Relaxed crystal structures

BaSrSi2N4 (Pbcm), relaxed in r2SCAN+rVV10:
{"group": "Pbcm", "cell": {"a": 11.19, "b": 7.401, "c": 5.542}, "sites": [["Ba", "4d", 0.0851, 0.4349, 0.25], ["Sr", "4d", 0.4193, 0.5672, 0.25], ["Si", "4d", 0.3102, 0.1412, 0.25], ["Si", "4d", 0.2067, 0.8596, 0.25], ["N", "4d", 0.3606, 0.913, 0.25], ["N", "4d", 0.1563, 0.086, 0.25], ["N", "4c", 0.3635, 0.25, 0], ["N", "4c", 0.8459, 0.25, 0]]}

BaCaSi2N4 (P21/c), relaxed in r2SCAN+rVV10:
{"group": "P2_1/c", "cell": {"a": 11.083, "b": 7.336, "c": 5.463, "beta": 94.72}, "sites": [["Ba", "4e", 0.0878, 0.4373, 0.2645], ["Ca", "4e", 0.4291, 0.5907, 0.254], ["Si", "4e", 0.3151, 0.1451, 0.2429], ["Si", "4e", 0.2135, 0.8618, 0.2857], ["N", "4e", 0.3697, 0.9188, 0.3112], ["N", "4e", 0.1613, 0.0881, 0.2557], ["N", "4e", 0.3641, 0.1897, 0.9528], ["N", "4e", 0.1612, 0.7606, 0.5348]]}

BaCaSi2N4 (Pbcm), relaxed in r2SCAN+rVV10:
{"group": "Pbcm", "cell": {"a": 11.142, "b": 7.224, "c": 5.492}, "sites": [["Ba", "4d", 0.0845, 0.4351, 0.25], ["Ca", "4d", 0.4273, 0.5724, 0.25], ["Si", "4d", 0.318, 0.1421, 0.25], ["Si", "4d", 0.2105, 0.8586, 0.25], ["N", "4d", 0.3659, 0.9058, 0.25], ["N", "4d", 0.1634, 0.0912, 0.25], ["N", "4c", 0.3762, 0.25, 0], ["N", "4c", 0.8465, 0.25, 0]]}

RaSrSi2N4 (P21/c), relaxed in r2SCAN+rVV10:
{"group": "P2_1/c", "cell": {"a": 11.352, "b": 7.491, "c": 5.575, "beta": 90.78}, "sites": [["Ra", "4e", 0.0883, 0.4355, 0.2524], ["Sr", "4e", 0.4198, 0.5672, 0.2502], ["Si", "4e", 0.3134, 0.1412, 0.2502], ["Si", "4e", 0.214, 0.8599, 0.2554], ["N", "4e", 0.3653, 0.9164, 0.259], ["N", "4e", 0.1621, 0.0822, 0.2513], ["N", "4e", 0.3633, 0.2418, 0.9949], ["N", "4e", 0.1648, 0.7517, 0.5053]]}

BaSr2Si3N6 (P21/c), relaxed in r2SCAN+rVV10:
{"group": "P2_1/c", "cell": {"a": 17.001, "b": 7.374, "c": 5.525, "beta": 101.78}, "sites": [["Ba", "4e", 0.0572, 0.4349, 0.2856], ["Sr", "4e", 0.2835, 0.5686, 0.4051], ["Sr", "4e", 0.3908, 0.4262, 0.9621], ["Si", "4e", 0.1394, 0.8595, 0.3356], ["Si", "4e", 0.2094, 0.1413, 0.3649], ["Si", "4e", 0.466, 0.8588, 1.0023], ["N", "4e", 0.1059, 0.0869, 0.309], ["N", "4e", 0.1035, 0.7536, 0.5657], ["N", "4e", 0.243, 0.9123, 0.3993], ["N", "4e", 0.2455, 0.2357, 0.126], ["N", "4e", 0.4307, 0.0851, 0.9507], ["N", "4e", 0.4322, 0.779, 0.2541]]}

BaSrSi2N4 (Cmc21), relaxed in r2SCAN+rVV10:
{"group": "Cmc2_1", "cell": {"a": 5.551, "b": 11.175, "c": 7.415}, "sites": [["Ba", "4a", 0, 0.0824, 0.065], ["Sr", "4a", 0, 0.4147, 0.9355], ["Si", "4a", 0, 0.7999, 0.1371], ["Si", "4a", 0, 0.6963, 0.8556], ["N", "4a", 0, 0.85, 0.9115], ["N", "4a", 0, 0.6452, 0.0838], ["N", "8b", 0.2522, 0.8543, 0.2422]]}

BaSrSi2N4 (Pbca), relaxed in r2SCAN+rVV10:
{"group": "Pbca", "cell": {"a": 5.348, "b": 10.714, "c": 15.234}, "sites": [["Sr", "8c", 0.7575, 0.0102, 0.0619], ["Ba", "8c", 0.8167, 0.2593, 0.1836], ["Si", "8c", 0.2669, 0.0098, 0.1872], ["Si", "8c", 0.2861, 0.2621, 0.0623], ["N", "8c", 0.5617, 0.3005, 0.0081], ["N", "8c", 0.1678, 0.4058, 0.1013], ["N", "8c", 0.4555, 0.9867, 0.2805], ["N", "8c", 0.3373, 0.1589, 0.148]]}
